Relaxed point defects in Ba7Bi2O12 (R32)

Each is one defect in a periodic cell, named by the atoms that it adds and removes. Nearby atoms may have rearranged, and its site needn't be the most stable one. Unless it was free, the lattice is the bulk crystal's, which may come from another functional.

O in place of one Ba atom (Ba20Bi6O37, charge +1, atomic moments summing to 0.9 μB), loosely relaxed in r2SCAN+rVV10:
63
Lattice="5.1728 8.9595 0 10.3455 0 0 0 0 -12.674" pbc="T T T"
O 11.07 4.302 -12.561
O 14.587 8.372 -12.627
O 8.589 6.176 -12.53
O 11.482 7.367 -12.506
Bi 5.198 2.975 -11.754
O 4.41 7.632 -11.46
O 9.657 1.594 -10.677
Ba 6.87 5.96 -10.655
O 6.94 8.784 -10.687
Ba 6.923 0.088 -10.634
Ba 1.755 2.885 -10.596
O 4.482 1.398 -10.403
O 6.938 3.158 -10.424
O 4.156 4.458 -10.408
Bi 0.112 0.108 -9.43
O 11.393 4.535 -8.617
O 8.521 5.783 -8.567
O 11.085 7.652 -8.58
O 8.589 0.061 -8.472
Ba 5.186 3.032 -8.468
Ba 13.617 6.201 -8.454
O 5.769 7.239 -8.514
Ba 8.561 8.749 -8.465
Ba 8.891 3.026 -8.448
O 1.134 1.453 -8.249
Bi 10.336 5.988 -7.523
O 4.176 1.594 -6.509
O 6.932 2.82 -6.516
O 4.456 4.61 -6.492
Ba 6.904 5.976 -6.358
Ba 6.893 0.01 -6.332
Ba 1.793 3.101 -6.349
O 9.643 4.417 -6.17
O 12.114 6.17 -6.2
O 9.32 7.415 -6.174
Bi 5.197 2.987 -5.164
O 11.044 1.702 -4.448
Ba 3.738 5.94 -4.255
Ba 3.356 0.248 -4.236
Ba 8.469 2.837 -4.232
Ba 10.384 6.015 -4.218
O 6.101 7.456 -4.18
O 13.735 8.619 -4.189
O 5.925 1.319 -4.114
O 3.408 3.178 -4.073
O 6.261 4.478 -4.114
Bi 10.383 0.157 -3.259
O 9.333 4.586 -2.277
O 12.149 5.831 -2.29
O 9.631 7.588 -2.25
Ba 11.974 2.967 -2.096
O 1.728 0.217 -2.009
O 9.307 1.452 -2.019
Ba 6.978 6.034 -2.034
Ba 12.082 8.928 -2.045
O 4.591 7.626 -1.055
Bi 10.358 5.987 -0.927
O 5.868 4.61 -0.19
O 6.237 1.527 -0.144
O 3.379 2.768 -0.127
Ba 3.496 0.015 -0.009
Ba 8.619 3.019 -0.002
Ba 3.228 5.531 -0.017

O in place of one Ba atom (Ba20Bi6O37, charge -1, atomic moments summing to 0.9 μB), loosely relaxed in r2SCAN+rVV10:
63
Lattice="5.1728 8.9595 0 10.3455 0 0 0 0 -12.674" pbc="T T T"
Ba 8.691 8.942 -12.649
Ba 8.54 3.219 -12.51
O 11.092 4.331 -12.5
O 8.582 6.152 -12.519
O 11.41 7.43 -12.532
Bi 5.162 2.994 -11.762
Ba 7.027 0.116 -10.66
O 9.668 1.67 -10.689
O 14.463 7.541 -10.701
O 6.95 8.748 -10.717
Ba 1.772 2.871 -10.609
Ba 6.772 6.025 -10.61
O 4.465 1.39 -10.418
O 6.904 3.171 -10.383
O 4.16 4.416 -10.422
Bi 5.193 8.958 -9.533
O 11.454 4.493 -8.564
O 8.582 5.76 -8.615
O 11.107 7.627 -8.595
Ba 5.164 2.972 -8.469
Ba 13.681 6.217 -8.484
Ba 8.49 8.71 -8.481
Ba 8.916 2.959 -8.448
O 8.591 0.223 -8.334
O 1.105 1.413 -8.328
O 5.887 7.298 -8.344
Bi 10.375 5.964 -7.528
O 4.159 1.55 -6.486
O 6.926 2.783 -6.487
O 4.466 4.559 -6.493
Ba 6.948 5.883 -6.395
Ba 12.057 8.944 -6.361
Ba 1.732 2.984 -6.336
O 9.644 4.343 -6.18
O 12.103 6.158 -6.159
O 9.349 7.361 -6.179
Bi 5.18 2.973 -5.163
O 6.345 7.504 -4.455
Ba 3.375 0.202 -4.227
O 10.964 1.676 -4.216
Ba 8.464 2.716 -4.206
Ba 3.709 5.934 -4.239
Ba 10.339 5.904 -4.218
O 13.766 8.825 -4.207
O 5.919 1.314 -4.087
O 3.38 3.166 -4.085
O 6.258 4.425 -4.089
Bi 5.299 8.83 -3.233
O 12.102 5.805 -2.27
O 9.627 7.523 -2.281
O 9.36 4.465 -2.241
Ba 6.98 6.014 -2.071
O 4.571 7.247 -2.066
Ba 12.033 8.865 -2.058
O 1.792 0.185 -1.998
Ba 12.034 2.973 -2.029
O 9.365 1.311 -1.666
Bi 10.375 5.956 -0.907
O 9.161 0.626 -0.476
O 6.227 1.579 -0.185
O 3.385 2.771 -0.149
O 5.901 4.643 -0.149
Ba 3.463 5.985 -0.006

O in place of one Ba atom (Ba20Bi6O37, charge -3, atomic moments summing to 0.8 μB), relaxed in r2SCAN+rVV10:
63
Lattice="5.1728 8.9595 0 10.3455 0 0 0 0 -12.674" pbc="T T T"
O 11.335 1.718 -12.671
Ba 8.82 2.881 -12.654
O 8.551 6.294 -12.506
O 11.453 7.477 -12.543
O 11.132 4.477 -12.44
Bi 5.229 3.005 -11.806
O 14.394 7.505 -10.668
Ba 6.958 0.078 -10.615
Ba 1.78 2.856 -10.572
Ba 6.801 5.949 -10.612
O 6.922 8.625 -10.612
O 4.429 1.395 -10.472
O 9.524 1.565 -10.526
O 6.93 3.134 -10.399
O 4.185 4.398 -10.405
Bi 5.146 8.892 -9.473
O 11.384 4.465 -8.563
O 8.528 5.713 -8.575
O 11.038 7.58 -8.593
Ba 5.153 2.943 -8.5
Ba 13.645 6.182 -8.464
Ba 8.458 8.678 -8.476
Ba 8.865 2.907 -8.411
O 1.094 1.359 -8.295
O 5.827 7.22 -8.302
O 8.556 0.125 -8.238
Bi 10.32 5.926 -7.505
O 4.115 1.535 -6.533
O 6.879 2.751 -6.507
O 4.437 4.532 -6.516
Ba 1.716 2.972 -6.34
Ba 6.883 5.878 -6.349
Ba 11.992 8.9 -6.334
O 12.05 6.115 -6.165
O 9.287 7.336 -6.175
O 9.616 4.335 -6.148
Bi 5.141 2.943 -5.176
O 10.972 1.626 -4.392
O 6.175 7.471 -4.44
O 13.681 8.654 -4.378
Ba 3.257 0.169 -4.272
Ba 8.453 2.706 -4.207
Ba 10.317 5.932 -4.181
Ba 3.703 5.951 -4.213
O 5.857 1.287 -4.106
O 3.346 3.134 -4.115
O 6.219 4.395 -4.093
Bi 15.473 8.906 -3.209
O 12.06 5.824 -2.278
O 9.589 7.564 -2.284
O 1.767 0.079 -2.158
O 9.34 4.529 -2.205
O 9.182 1.355 -2.072
Ba 11.924 2.963 -2.106
Ba 6.937 6.066 -2.066
Ba 12.097 8.868 -2.07
O 4.477 7.265 -2.01
Bi 10.333 6.033 -0.876
O 6.35 1.593 -0.174
O 3.479 2.907 -0.237
O 5.913 4.697 -0.144
Ba 3.254 0.116 -0.025
Ba 13.75 5.898 -0.004

O in place of one Bi atom (Ba21Bi5O37, charge +1, atomic moments summing to 1.7 μB), loosely relaxed in r2SCAN+rVV10:
63
Lattice="5.1728 8.9595 0 10.3455 0 0 0 0 -12.674" pbc="T T T"
O 11.037 4.292 -12.573
O 8.527 6.18 -12.578
O 11.394 7.421 -12.578
Ba 10.313 0.034 -12.431
Bi 5.167 2.942 -11.746
O 14.374 7.34 -10.948
O 7.175 8.918 -10.854
O 9.347 1.851 -10.834
Ba 1.679 2.883 -10.632
Ba 6.77 6.052 -10.646
Ba 12.222 8.953 -10.642
O 4.473 1.316 -10.407
O 6.947 3.161 -10.403
O 4.13 4.306 -10.39
O 10.351 0.025 -8.611
O 11.364 4.44 -8.615
O 8.501 5.868 -8.595
Ba 13.705 6.229 -8.613
O 11.177 7.63 -8.607
Ba 5.187 2.938 -8.457
Ba 8.88 2.999 -8.458
Ba 8.494 8.731 -8.486
O 8.991 0.093 -8.096
O 0.757 1.177 -8.118
O 5.813 7.755 -8.125
Bi 10.362 5.981 -7.557
O 4.068 1.603 -6.525
O 6.933 2.71 -6.522
O 4.549 4.613 -6.544
Ba 12.11 3.1 -6.28
Ba 6.962 5.925 -6.274
Ba 12.006 8.916 -6.275
O 9.588 4.407 -6.225
O 12.109 6.097 -6.239
O 9.382 7.432 -6.228
Bi 5.183 2.984 -5.182
O 11.067 1.666 -4.336
Ba 10.351 5.976 -4.254
O 6.245 7.516 -4.339
O 13.734 8.749 -4.329
Ba 3.291 0.238 -4.24
Ba 8.501 2.729 -4.237
Ba 3.741 5.999 -4.243
O 5.863 1.302 -4.12
O 3.388 3.241 -4.12
O 6.294 4.422 -4.123
Bi 0.008 0.011 -3.217
O 9.32 4.565 -2.336
O 12.069 5.806 -2.319
O 9.617 7.552 -2.33
Ba 11.985 2.981 -2.108
Ba 6.924 6.078 -2.113
Ba 12.137 8.855 -2.115
O 1.726 0.187 -1.913
O 9.319 1.402 -1.903
O 4.486 7.4 -1.884
Bi 10.338 5.965 -0.963
Ba 8.395 3.276 -0.175
Ba 3.772 0.012 -0.146
O 6.252 1.51 -0.146
O 3.363 2.742 -0.119
O 5.892 4.61 -0.124
Ba 3.319 5.679 -0.086

O in place of one Bi atom (Ba21Bi5O37, charge -1), loosely relaxed in r2SCAN+rVV10:
63
Lattice="5.1728 8.9595 0 10.3455 0 0 0 0 -12.674" pbc="T T T"
O 11.135 4.358 -12.592
O 8.554 6.099 -12.59
O 11.354 7.464 -12.598
Ba 0.009 0.002 -12.253
Bi 5.172 2.987 -11.736
O 9.638 1.984 -10.901
O 14.151 7.357 -10.902
O 7.246 8.582 -10.9
Ba 7.037 0.068 -10.638
Ba 1.708 2.826 -10.639
Ba 6.76 6.069 -10.64
O 4.51 1.389 -10.399
O 6.895 3.214 -10.402
O 4.127 4.37 -10.402
Ba 8.905 2.96 -8.648
O 11.367 4.442 -8.623
O 8.508 5.855 -8.62
Ba 13.678 6.236 -8.648
O 11.166 7.621 -8.62
Ba 8.449 8.725 -8.65
O 10.347 0.005 -8.549
Ba 5.169 2.988 -8.463
O 8.976 0.116 -8.043
O 0.786 1.135 -8.044
O 5.77 7.707 -8.04
Bi 10.347 5.971 -7.565
O 4.05 1.626 -6.511
O 6.907 2.691 -6.515
O 4.552 4.635 -6.509
Ba 12.086 3.086 -6.292
Ba 6.969 5.917 -6.291
Ba 11.979 8.92 -6.29
O 9.587 4.396 -6.235
O 12.093 6.1 -6.232
O 9.364 7.424 -6.239
Bi 5.173 2.987 -5.183
O 11.066 1.654 -4.335
Ba 10.339 5.975 -4.265
O 6.248 7.51 -4.334
O 13.727 8.752 -4.332
Ba 3.266 0.229 -4.249
Ba 8.513 2.707 -4.249
Ba 3.739 6.02 -4.242
O 5.838 1.295 -4.114
O 3.379 3.259 -4.11
O 6.314 4.407 -4.12
Bi 0.003 0.001 -3.173
O 9.366 4.532 -2.352
O 12.076 5.847 -2.358
O 9.582 7.54 -2.349
Ba 11.984 2.975 -2.089
Ba 6.928 6.051 -2.09
Ba 12.125 8.895 -2.092
O 1.735 0.204 -1.918
O 9.31 1.396 -1.915
O 4.488 7.362 -1.913
Bi 10.344 5.972 -0.988
Ba 3.738 0.007 -0.07
O 6.266 1.554 -0.144
O 3.381 2.752 -0.138
Ba 8.469 3.239 -0.076
O 5.863 4.654 -0.142
Ba 3.298 5.713 -0.075

O in place of one Bi atom (Ba21Bi5O37, charge -3), loosely relaxed in r2SCAN+rVV10:
63
Lattice="5.1728 8.9595 0 10.3455 0 0 0 0 -12.674" pbc="T T T"
O 11.128 4.366 -12.661
O 8.548 6.062 -12.608
O 11.316 7.45 -12.613
Ba 10.293 0.001 -12.216
Bi 5.192 2.943 -11.735
O 14.049 7.296 -10.995
O 7.192 8.459 -10.979
O 9.612 1.985 -10.867
Ba 6.994 0.055 -10.605
Ba 1.709 2.889 -10.62
Ba 6.708 5.98 -10.609
O 4.537 1.293 -10.53
O 4.17 4.36 -10.431
O 6.862 3.146 -10.341
O 11.273 4.639 -8.711
Ba 13.626 6.252 -8.677
Ba 8.188 8.746 -8.652
Ba 8.89 2.899 -8.597
O 8.399 5.74 -8.604
O 10.977 7.75 -8.599
O 15.286 8.67 -8.607
Ba 4.941 2.81 -8.422
O 2.378 2.14 -8.347
O 8.798 0.003 -7.999
O 5.605 7.524 -7.947
Bi 10.241 6.038 -7.598
O 6.906 2.757 -6.508
O 4.47 4.563 -6.448
Ba 6.756 0 -6.288
Ba 12.161 3.243 -6.297
O 9.595 4.391 -6.257
Ba 6.882 5.869 -6.349
O 12.042 6.203 -6.259
O 4.265 1.509 -6.235
O 9.224 7.393 -6.213
Bi 5.231 2.986 -5.082
O 11.096 1.623 -4.331
Ba 8.546 2.702 -4.271
Ba 3.727 6.047 -4.28
Ba 10.312 5.955 -4.313
O 6.244 7.502 -4.311
O 13.74 8.761 -4.321
Ba 3.263 0.217 -4.22
O 6.37 4.457 -4.093
O 5.997 1.375 -3.959
O 3.458 3.289 -3.981
Bi 5.18 8.953 -3.163
O 9.357 4.519 -2.381
O 12.066 5.859 -2.406
O 9.562 7.527 -2.379
Ba 11.996 2.957 -2.098
Ba 6.922 6.052 -2.078
Ba 12.158 8.876 -2.062
O 1.717 0.192 -1.884
O 9.327 1.401 -1.907
O 4.475 7.351 -1.909
Bi 10.329 5.97 -1.028
O 6.34 1.555 -0.159
O 3.417 2.736 -0.182
O 5.886 4.612 -0.156
Ba 8.48 3.238 -0.059
Ba 3.3 5.659 -0.126
Ba 8.892 8.936 -0.071

O in place of one Bi atom (Ba21Bi5O37, charge -5), loosely relaxed in r2SCAN+rVV10:
63
Lattice="5.1728 8.9595 0 10.3455 0 0 0 0 -12.674" pbc="T T T"
O 8.57 6.101 -12.663
O 11.297 7.499 -12.657
O 11.134 4.432 -12.65
Ba 10.345 0.043 -12.22
Bi 5.138 3.035 -11.753
O 9.717 2.101 -11.015
O 14 7.478 -11.018
O 7.267 8.519 -11.001
Ba 6.891 5.997 -10.604
Ba 6.869 0.165 -10.54
Ba 1.772 2.982 -10.534
O 6.86 3.148 -10.459
O 4.118 4.445 -10.521
O 4.403 1.505 -10.404
O 10.785 7.755 -8.666
Ba 9.164 2.621 -8.559
O 11.659 4.785 -8.642
O 8.602 5.522 -8.643
Ba 13.738 6.702 -8.612
Ba 8.127 8.828 -8.585
Ba 5.152 3.17 -8.406
O 5.737 5.678 -8.358
O 8.043 0.432 -8.274
O 1.439 1.827 -8.245
O 5.999 7.131 -8.191
Bi 10.329 6.017 -7.637
Ba 6.591 0.058 -6.364
O 4.187 1.618 -6.373
O 6.858 2.879 -6.328
Ba 12.204 3.262 -6.325
O 9.706 4.366 -6.197
O 4.379 4.545 -6.212
Ba 7.073 5.715 -6.245
O 12.068 6.313 -6.22
O 9.218 7.38 -6.232
Bi 5.157 2.993 -4.991
Ba 3.22 0.242 -4.289
O 11.071 1.648 -4.329
Ba 8.542 2.714 -4.279
Ba 10.341 6.029 -4.336
O 6.197 7.516 -4.318
O 13.724 8.805 -4.319
Ba 3.705 6.085 -4.25
O 5.848 1.308 -3.945
O 3.382 3.161 -3.882
O 6.295 4.402 -3.902
Bi 10.335 0.024 -3.172
O 9.373 4.551 -2.413
O 12.08 5.893 -2.408
O 9.553 7.572 -2.404
Ba 11.941 2.971 -2.058
Ba 6.912 6.105 -2.072
Ba 12.142 8.921 -2.062
O 1.719 0.208 -1.91
O 9.314 1.436 -1.902
O 4.462 7.406 -1.893
Bi 10.337 6.008 -1.059
O 6.227 1.607 -0.202
O 3.373 2.758 -0.207
O 5.849 4.691 -0.193
Ba 3.744 0.047 -0.081
Ba 8.446 3.276 -0.079
Ba 13.624 5.758 -0.067

O in place of one Bi atom (Ba21Bi5O37, charge -7), loosely relaxed in r2SCAN+rVV10:
63
Lattice="5.1728 8.9595 0 10.3455 0 0 0 0 -12.674" pbc="T T T"
Ba 8.516 3.237 -12.673
O 8.576 6.049 -12.668
Ba 5.197 8.901 -12.066
Bi 5.181 3.047 -11.764
O 9.806 2.051 -10.95
O 13.847 7.444 -11.022
O 7.412 8.47 -11.05
Ba 6.758 0.064 -10.562
Ba 1.822 3.016 -10.551
O 6.907 3.06 -10.515
Ba 6.885 5.995 -10.543
O 4.36 1.574 -10.436
O 4.333 4.512 -10.421
O 11.823 4.9 -8.906
O 10.442 7.827 -8.876
O 5.619 7.931 -8.929
O 8.445 5.054 -8.748
Ba 13.811 6.652 -8.501
Ba 7.988 8.876 -8.473
Ba 9.192 2.414 -8.443
Ba 5.312 3.014 -8.434
O 7.842 0.325 -8.263
O 1.439 1.979 -8.224
O 6.098 6.802 -8.087
Bi 10.248 5.939 -7.932
O 4.12 1.664 -6.394
Ba 12.238 3.433 -6.353
O 4.578 4.577 -6.369
O 6.874 2.72 -6.301
Ba 7.197 5.582 -6.257
Ba 11.603 8.883 -6.346
O 12.357 6.38 -6.035
O 8.955 7.503 -5.99
O 9.682 4.014 -5.923
Bi 5.163 2.976 -5.037
Ba 10.365 5.982 -4.5
Ba 3.173 0.246 -4.256
O 11.089 1.591 -4.229
Ba 8.521 2.634 -4.185
Ba 3.782 6.068 -4.244
O 6.161 7.487 -4.244
O 13.732 8.807 -4.224
O 3.385 3.294 -3.961
O 5.749 1.283 -3.931
O 6.307 4.36 -3.927
Bi 15.51 8.949 -3.064
O 9.377 4.513 -2.427
O 12.071 5.867 -2.423
O 9.534 7.508 -2.441
Ba 11.962 2.986 -2.09
Ba 6.943 6.065 -2.081
Ba 12.12 8.889 -2.079
O 1.718 0.183 -1.806
O 9.334 1.373 -1.759
O 4.474 7.366 -1.797
Bi 10.321 5.968 -1.12
O 6.219 1.604 -0.247
O 3.407 2.837 -0.221
O 5.877 4.699 -0.195
Ba 3.772 0.051 -0.123
O 11.125 4.397 -0.008
Ba 13.597 5.74 -0.043
O 11.274 7.459 -0.035

O in place of one Bi atom (Ba21Bi5O37, charge +2, atomic moments summing to 2.5 μB), loosely relaxed in r2SCAN+rVV10:
63
Lattice="5.1728 8.9595 0 10.3455 0 0 0 0 -12.674" pbc="T T T"
O 11.042 4.299 -12.571
O 8.547 6.206 -12.57
O 11.451 7.415 -12.572
Ba 0.005 0.009 -12.523
Bi 5.167 2.989 -11.74
O 9.321 1.745 -10.879
O 14.513 7.231 -10.879
O 7.195 8.952 -10.877
Ba 6.957 0.02 -10.628
Ba 1.704 2.92 -10.628
Ba 6.851 6.019 -10.631
O 4.402 1.382 -10.397
O 6.943 3.125 -10.399
O 4.168 4.447 -10.392
O 10.344 0.002 -8.628
O 11.367 4.434 -8.602
O 8.503 5.853 -8.601
O 11.172 7.623 -8.604
Ba 5.172 2.98 -8.451
Ba 8.88 2.974 -8.453
Ba 13.678 6.205 -8.452
Ba 8.477 8.741 -8.453
O 8.972 0.056 -8.126
O 0.739 1.168 -8.139
O 5.82 7.734 -8.139
Bi 10.347 5.974 -7.556
O 4.065 1.614 -6.526
O 6.914 2.717 -6.531
O 4.536 4.628 -6.53
Ba 12.094 3.083 -6.269
Ba 6.97 5.907 -6.272
Ba 11.98 8.927 -6.275
O 9.578 4.401 -6.228
O 12.098 6.091 -6.23
O 9.373 7.429 -6.231
Bi 5.173 2.988 -5.176
O 11.064 1.653 -4.339
Ba 10.348 5.974 -4.255
O 6.245 7.507 -4.336
O 13.723 8.75 -4.331
Ba 3.288 0.235 -4.248
Ba 8.499 2.729 -4.248
Ba 3.734 5.997 -4.248
O 5.852 1.304 -4.12
O 3.38 3.243 -4.114
O 6.296 4.415 -4.119
Bi 0.002 0.001 -3.242
O 9.334 4.563 -2.322
O 12.075 5.798 -2.319
O 9.633 7.556 -2.32
Ba 11.964 2.975 -2.13
Ba 6.939 6.071 -2.124
Ba 12.131 8.876 -2.126
O 1.707 0.184 -1.892
O 9.338 1.387 -1.891
O 4.484 7.397 -1.884
Bi 10.344 5.974 -0.957
Ba 3.792 0.048 -0.182
Ba 8.404 3.263 -0.186
Ba 3.315 5.66 -0.176
O 6.223 1.523 -0.124
O 3.368 2.805 -0.121
O 5.907 4.635 -0.124

O in place of one Bi atom (Ba21Bi5O37, charge -2, atomic moments summing to 0.9 μB), loosely relaxed in r2SCAN+rVV10:
63
Lattice="5.1728 8.9595 0 10.3455 0 0 0 0 -12.674" pbc="T T T"
O 11.131 4.36 -12.627
O 8.558 6.094 -12.588
O 11.373 7.444 -12.584
Ba 10.303 0.022 -12.287
Bi 5.186 2.953 -11.734
O 7.177 8.531 -10.985
O 14.182 7.282 -10.908
O 9.551 1.926 -10.85
Ba 7.033 0.085 -10.623
Ba 1.685 2.808 -10.623
Ba 6.68 6.022 -10.625
O 4.587 1.277 -10.516
O 4.115 4.333 -10.427
O 6.841 3.198 -10.334
O 11.228 4.596 -8.7
Ba 13.535 6.118 -8.652
Ba 8.329 8.733 -8.714
O 15.239 8.652 -8.68
Ba 8.848 2.989 -8.623
O 8.387 5.8 -8.599
O 11.063 7.709 -8.604
Ba 4.932 2.822 -8.415
O 2.356 2.079 -8.342
O 5.544 7.555 -8.058
O 13.988 8.941 -8.075
Bi 10.24 6.033 -7.58
O 6.905 2.739 -6.515
O 4.493 4.592 -6.463
Ba 12.147 3.202 -6.287
Ba 6.912 5.874 -6.315
O 12.039 6.167 -6.256
Ba 11.878 8.953 -6.255
O 4.253 1.519 -6.247
O 9.556 4.414 -6.247
O 9.27 7.419 -6.206
Bi 5.223 2.99 -5.089
O 11.087 1.627 -4.342
Ba 8.535 2.709 -4.253
Ba 10.321 5.947 -4.281
Ba 3.72 6.033 -4.26
O 6.242 7.507 -4.333
O 13.736 8.759 -4.341
Ba 3.274 0.229 -4.205
O 6.365 4.457 -4.099
O 5.977 1.374 -3.964
O 3.445 3.289 -3.999
Bi 5.177 8.957 -3.181
O 9.358 4.53 -2.351
O 12.077 5.842 -2.375
O 9.595 7.533 -2.358
Ba 11.989 2.959 -2.095
Ba 6.93 6.061 -2.076
Ba 12.16 8.883 -2.063
O 1.716 0.183 -1.893
O 9.33 1.407 -1.917
O 4.472 7.357 -1.915
Bi 10.345 5.974 -0.997
O 6.347 1.572 -0.151
O 3.413 2.734 -0.174
O 5.874 4.633 -0.143
Ba 3.299 5.658 -0.103
Ba 8.917 8.946 -0.08
Ba 8.474 3.257 -0.05

O in place of one Bi atom (Ba21Bi5O37, charge -4, atomic moments summing to 0.9 μB), loosely relaxed in r2SCAN+rVV10:
63
Lattice="5.1728 8.9595 0 10.3455 0 0 0 0 -12.674" pbc="T T T"
O 8.563 6.106 -12.658
O 11.123 4.424 -12.641
O 11.294 7.497 -12.649
Ba 10.346 0.05 -12.225
Bi 5.131 3.033 -11.748
O 9.687 2.072 -10.984
O 14.01 7.483 -11.023
O 7.256 8.52 -10.959
Ba 6.858 0.163 -10.58
Ba 1.758 2.999 -10.552
Ba 6.91 5.978 -10.624
O 4.114 4.449 -10.51
O 4.398 1.498 -10.388
O 6.86 3.147 -10.45
O 10.827 7.756 -8.657
O 11.642 4.76 -8.64
O 8.603 5.549 -8.642
Ba 13.703 6.672 -8.635
Ba 8.195 8.831 -8.556
Ba 9.128 2.651 -8.54
Ba 5.155 3.174 -8.414
O 8.076 0.395 -8.287
O 5.737 5.735 -8.345
O 1.388 1.797 -8.243
O 5.988 7.167 -8.188
Bi 10.339 6.016 -7.627
O 4.181 1.617 -6.402
O 6.87 2.869 -6.351
Ba 6.598 0.058 -6.339
Ba 12.209 3.259 -6.325
O 9.711 4.372 -6.204
O 4.392 4.555 -6.246
Ba 7.092 5.719 -6.222
O 12.071 6.31 -6.224
O 9.236 7.385 -6.233
Bi 5.159 2.995 -5.014
Ba 3.22 0.247 -4.277
O 11.075 1.65 -4.33
Ba 8.543 2.714 -4.266
Ba 10.346 6.029 -4.321
O 6.202 7.517 -4.322
O 13.724 8.808 -4.322
Ba 3.714 6.082 -4.249
O 5.843 1.305 -3.971
O 3.38 3.18 -3.916
O 6.299 4.398 -3.926
Bi 10.337 0.023 -3.171
O 9.371 4.553 -2.407
O 12.079 5.896 -2.399
O 9.552 7.573 -2.394
Ba 11.946 2.979 -2.065
Ba 6.907 6.099 -2.078
Ba 12.138 8.919 -2.068
O 1.719 0.209 -1.903
O 9.315 1.432 -1.896
O 4.464 7.408 -1.889
Bi 10.335 6.005 -1.052
O 6.211 1.6 -0.195
O 3.362 2.754 -0.19
O 5.853 4.681 -0.185
Ba 3.738 0.046 -0.083
Ba 8.443 3.267 -0.091
Ba 13.626 5.758 -0.081

Ba in place of one O atom (Ba22Bi6O35, charge +2), loosely relaxed in r2SCAN+rVV10:
63
Lattice="5.1728 8.9595 0 10.3455 0 0 0 0 -12.674" pbc="T T T"
Ba 3.672 0.004 -12.653
Ba 8.434 3.251 -12.654
Ba 13.61 5.708 -12.645
O 11.008 4.305 -12.526
O 8.513 6.198 -12.521
O 11.395 7.424 -12.507
Bi 5.126 2.979 -11.728
O 9.586 1.598 -10.698
O 14.464 7.523 -10.707
O 6.88 8.787 -10.735
Ba 6.897 0.081 -10.572
Ba 1.734 2.932 -10.566
Ba 6.791 5.941 -10.574
O 4.431 1.383 -10.374
O 6.873 3.156 -10.38
O 4.11 4.387 -10.374
Bi 15.488 8.952 -9.503
O 11.041 7.601 -8.654
O 11.434 4.519 -8.572
O 8.551 5.743 -8.612
Ba 8.863 3.034 -8.493
Ba 13.623 6.162 -8.499
Ba 8.491 8.691 -8.541
Ba 5.153 2.996 -8.432
O 8.562 0.166 -8.262
O 5.88 7.358 -8.257
O 1.013 1.399 -8.234
Bi 10.339 5.969 -7.53
O 4.174 1.525 -6.459
O 6.963 2.764 -6.467
Ba 11.703 8.957 -6.47
O 4.481 4.542 -6.405
Ba 10.313 0.005 -6.311
Ba 1.893 3.229 -6.301
Ba 7.026 5.721 -6.322
O 9.658 4.407 -6.165
O 12.14 6.245 -6.157
O 9.33 7.419 -6.244
Bi 5.241 2.907 -5.113
O 11.064 1.707 -4.482
O 6.288 7.474 -4.492
Ba 10.348 6.067 -4.214
Ba 3.283 0.226 -4.146
O 6.048 1.212 -4.108
Ba 8.529 2.89 -4.087
O 3.466 3.094 -3.996
O 6.267 4.374 -4.018
Ba 3.761 5.751 -4.027
Bi 15.386 8.925 -3.189
O 9.293 4.611 -2.279
O 12.049 5.773 -2.262
O 9.617 7.61 -2.225
Ba 11.913 2.965 -2.095
Ba 6.921 6.072 -2.086
O 1.618 0.153 -2.003
Ba 12.056 8.908 -1.981
O 9.236 1.49 -1.836
O 4.431 7.243 -1.827
Bi 10.313 5.98 -0.906
O 6.184 1.514 -0.117
O 3.32 2.759 -0.117
O 5.859 4.621 -0.122
Ba 15.464 8.956 -0.016

Ba in place of one O atom (Ba22Bi6O35, charge +4), relaxed in r2SCAN+rVV10:
63
Lattice="5.1728 8.9595 0 10.3455 0 0 0 0 -12.674" pbc="T T T"
Ba 10.25 -0.001 -12.626
Ba 8.469 3.253 -12.62
Ba 13.614 5.716 -12.611
Ba 8.892 8.935 -12.592
O 11.058 4.295 -12.521
O 8.534 6.151 -12.51
O 11.418 7.419 -12.517
Bi 5.153 2.992 -11.74
O 9.61 1.602 -10.719
O 14.48 7.522 -10.722
O 6.858 8.801 -10.718
Ba 6.865 0.07 -10.565
Ba 6.796 5.952 -10.552
Ba 1.765 2.912 -10.545
O 4.447 1.399 -10.374
O 6.893 3.197 -10.41
O 4.116 4.397 -10.396
Bi 15.468 8.955 -9.485
O 10.982 7.577 -8.66
O 8.515 5.737 -8.555
Ba 5.169 3.015 -8.457
Ba 8.859 3.049 -8.517
O 11.421 4.498 -8.546
Ba 13.586 6.144 -8.535
Ba 8.464 8.698 -8.508
O 8.493 0.175 -8.331
O 5.825 7.38 -8.197
O 0.936 1.367 -8.148
Bi 10.325 5.956 -7.509
Ba 6.466 0.012 -6.538
O 4.171 1.528 -6.478
O 6.964 2.8 -6.473
O 4.454 4.541 -6.422
Ba 1.88 3.188 -6.33
Ba 7.013 5.746 -6.333
Ba 15.258 8.935 -6.333
O 12.143 6.279 -6.167
O 9.299 7.398 -6.185
O 9.674 4.377 -6.14
Bi 5.236 2.926 -5.149
O 10.987 1.549 -4.432
O 6.056 7.537 -4.411
Ba 3.444 0.221 -4.158
Ba 10.397 6.02 -4.202
O 6.056 1.222 -4.144
Ba 8.483 2.938 -4.131
Ba 3.724 5.736 -4.092
O 3.45 3.055 -4.028
O 6.237 4.409 -4.035
Bi 0.178 0.025 -3.067
O 9.295 4.581 -2.261
O 12.093 5.753 -2.24
O 9.637 7.572 -2.237
O 9.286 1.389 -2.064
O 4.31 7.463 -2.078
Ba 12.038 3.031 -2.044
Ba 6.96 5.981 -2.045
Ba 12.036 8.903 -1.997
O 1.806 0.162 -1.853
Bi 10.336 5.966 -0.897
O 6.253 1.547 -0.126
O 3.355 2.761 -0.114
O 5.847 4.668 -0.134
